Relaxed surfaces of Zr3O3N2 (P-1)

Miller indices refer to the conventional cell with roughly a = 5.4 Å, b = 8.2 Å, c = 5.7 Å, alpha = 101.4°, beta = 73.9°, gamma = 78.1°. A slab's termination, or an adsorbate's site, needn't be the most stable one. Unless it was free, the lattice is the bulk crystal's, which may come from another functional.

A (1-10) slab (12 N, 18 O and 18 Zr atoms), relaxed in r2SCAN:
48
Lattice="5.6616 0 0 -0.1249 10.7631 0 0 0 24.7526" pbc="T T F"
O 4.242 2.847 7.623
N 4.107 9.851 7.578
N 3.654 6.264 7.741
Zr 3.29 0.858 8.127
Zr 2.945 4.393 8.206
Zr 2.877 8.297 8.185
O 1.761 2.377 8.26
O 0.851 7.863 8.463
O 1.02 4.824 8.748
O 1.754 10.284 8.815
Zr 0.052 2.853 9.138
Zr 5.285 6.389 9.054
Zr 5.477 9.764 9.221
N 4.642 0.988 9.598
O 4.214 4.48 9.784
N 4.093 8.08 9.782
O 0.142 6.409 11.233
N 0.269 2.774 11.255
N 5.387 9.868 11.413
Zr 4.567 1.114 11.76
Zr 4.396 7.998 11.836
Zr 4.75 4.478 11.916
O 2.614 0.672 12.236
O 3.393 6.027 12.265
O 3.471 3.049 12.516
O 2.568 8.457 12.488
Zr 1.211 10.006 12.837
Zr 1.565 6.486 12.916
Zr 1.518 2.607 12.992
N 0.574 4.616 13.34
N 0.154 0.946 13.497
O 0.157 8.075 13.519
N 1.867 6.404 14.97
O 1.747 10.004 14.968
N 1.443 2.733 15.154
Zr 0.484 4.72 15.531
Zr 0.372 0.867 15.615
Zr 0.676 8.095 15.699
O 4.206 4.2 15.938
O 4.94 9.66 16.004
O 5.109 6.621 16.289
O 4.324 1.343 16.493
Zr 3.016 10.091 16.547
Zr 2.795 2.862 16.626
Zr 3.083 6.187 16.567
N 2.306 8.22 17.012
O 1.843 0.873 17.13
N 1.853 4.632 17.174

A (12-1) slab (16 N, 24 O and 24 Zr atoms), relaxed in r2SCAN:
64
Lattice="8.6843 0 0 -0.3215 8.8473 0 0 0 26.4097" pbc="T T F"
O 6.869 4.637 7.501
O 7.258 1.194 8.062
O 3.991 1.479 8.107
N 1.493 4.383 8.116
N 4.366 7.097 8.125
Zr 8.318 3.517 8.389
Zr 5.433 0.176 8.46
Zr 2.577 6.114 8.733
Zr 5.814 5.676 8.816
Zr 2.82 2.883 8.94
O 1.218 7.643 8.881
Zr 0.085 0.13 9.078
N 4.085 4.578 9.292
O 6.815 7.565 9.319
N 0.922 2.001 9.466
O 7.519 4.374 9.985
O 5.392 0.383 10.469
O 2.389 6.066 10.905
N 3.039 2.77 11.119
N 0.018 0.031 11.175
O 5.605 5.913 11.156
Zr 3.876 4.67 11.396
Zr 6.568 7.81 11.438
Zr 1.173 1.826 11.62
Zr 1.157 7.414 11.86
Zr 4.411 1.333 11.968
Zr 7.208 4.571 11.992
N 2.666 0.283 12.197
O 5.479 3.288 12.276
O 0.038 3.329 12.43
N 7.966 6.482 12.429
O 5.618 8.773 12.936
O 3.739 4.959 13.474
O 0.956 1.556 13.98
N 1.391 7.251 13.981
O 4.2 1.597 14.133
N 7.013 4.602 14.212
Zr 2.47 0.314 14.418
Zr 5.267 3.552 14.442
Zr 8.2 6.319 14.55
Zr 8.506 3.059 14.789
Zr 5.802 0.215 15.014
Zr 2.789 5.922 14.971
N 0.977 4.854 15.234
N 6.64 2.115 15.29
O 3.752 7.82 15.254
O 6.968 7.666 15.504
O 4.286 4.502 15.941
O 2.16 0.511 16.425
N 0.072 2.884 16.944
N 5.593 0.307 17.118
O 2.542 6.167 17.09
Zr 0.909 4.755 17.332
Zr 6.858 2.002 17.47
O 8.139 6.089 17.528
Zr 3.543 8.056 17.594
Zr 6.78 7.618 17.677
Zr 4.246 4.709 17.949
Zr 1.36 1.368 18.02
N 8.186 0.502 18.294
O 5.688 3.406 18.303
O 2.42 3.691 18.348
N 4.991 6.635 18.285
O 2.809 0.248 18.909

A (1-11) slab (12 N, 18 O and 18 Zr atoms), relaxed in r2SCAN:
48
Lattice="6.6808 0 0 0.7692 8.9953 0 0 0 24.8924" pbc="T T F"
N 1.956 2.228 7.539
N 6.995 5.574 7.699
O 4.64 8.288 7.724
Zr 3.819 1.45 8.036
O 5.853 0.88 8.144
Zr 1.918 4.305 8.121
O 4.394 3.342 8.234
Zr 6.621 7.574 8.215
O 3.322 5.609 8.918
O 1.721 8.23 8.989
Zr 0.846 1.447 9.063
Zr 5.559 4.731 9.134
Zr 3.62 7.536 9.387
N 0.713 3.569 9.588
O 2.94 0.919 9.771
N 5.678 6.834 9.803
N 5.352 4.423 11.276
O 0.678 1.42 11.365
N 3.673 7.72 11.498
Zr 0.681 3.688 11.693
Zr 5.521 6.54 11.909
Zr 2.711 0.824 11.968
O 1.055 5.621 12.06
O 2.561 3.059 12.283
O 4.509 1.43 12.609
O 6.784 7.863 12.833
Zr 4.359 3.665 12.924
Zr 2.318 6.945 12.983
Zr 6.39 0.801 13.199
N 4.166 5.764 13.395
O 6.393 3.069 13.527
N 1.718 0.066 13.616
O 4.131 3.571 15.121
N 2.161 6.65 15.09
N 6.357 0.92 15.305
Zr 4.22 5.949 15.506
Zr 6.224 3.042 15.829
Zr 2.281 8.753 15.758
O 6.119 5.255 15.904
O 4.517 7.875 15.974
O 2.676 1.147 16.658
O 1.217 3.609 16.749
Zr 1.219 5.91 16.678
Zr 5.153 0.184 16.772
Zr 3.251 3.039 16.856
O 3.199 5.197 17.169
N 0.844 7.911 17.193
N 5.115 2.261 17.353

A (010) slab (8 N, 12 O and 12 Zr atoms), relaxed in r2SCAN:
32
Lattice="5.427 0 0 1.5545 5.444 0 0 0 30.1538" pbc="T T F"
O 2.869 4.574 7.461
O 4.459 1.385 8.06
Zr 4.058 3.292 8.428
Zr 1.615 5.299 8.837
N 5.484 4.134 9.71
N 2.794 3.577 9.936
O 0.976 0.865 10.314
Zr 1.34 2.743 11.097
Zr 3.968 4.737 11.303
O 2.807 1.195 12.035
N 5.234 3.392 12.482
N 2.51 3.908 12.644
Zr 3.721 2.298 13.444
Zr 6.51 4.111 14.109
O 4.679 0.644 14.266
O 2.111 2.335 14.92
O 4.87 3.109 15.234
O 2.302 4.8 15.888
Zr 0.472 1.333 16.045
Zr 3.261 3.146 16.709
N 4.471 1.536 17.51
N 1.747 2.052 17.671
O 4.174 4.249 18.119
Zr 3.014 0.707 18.851
Zr 5.641 2.701 19.057
O 6.005 4.579 19.84
N 4.187 1.867 20.218
N 1.497 1.31 20.444
Zr 5.366 0.145 21.317
Zr 2.924 2.152 21.725
O 2.523 4.059 22.094
O 4.113 0.87 22.693
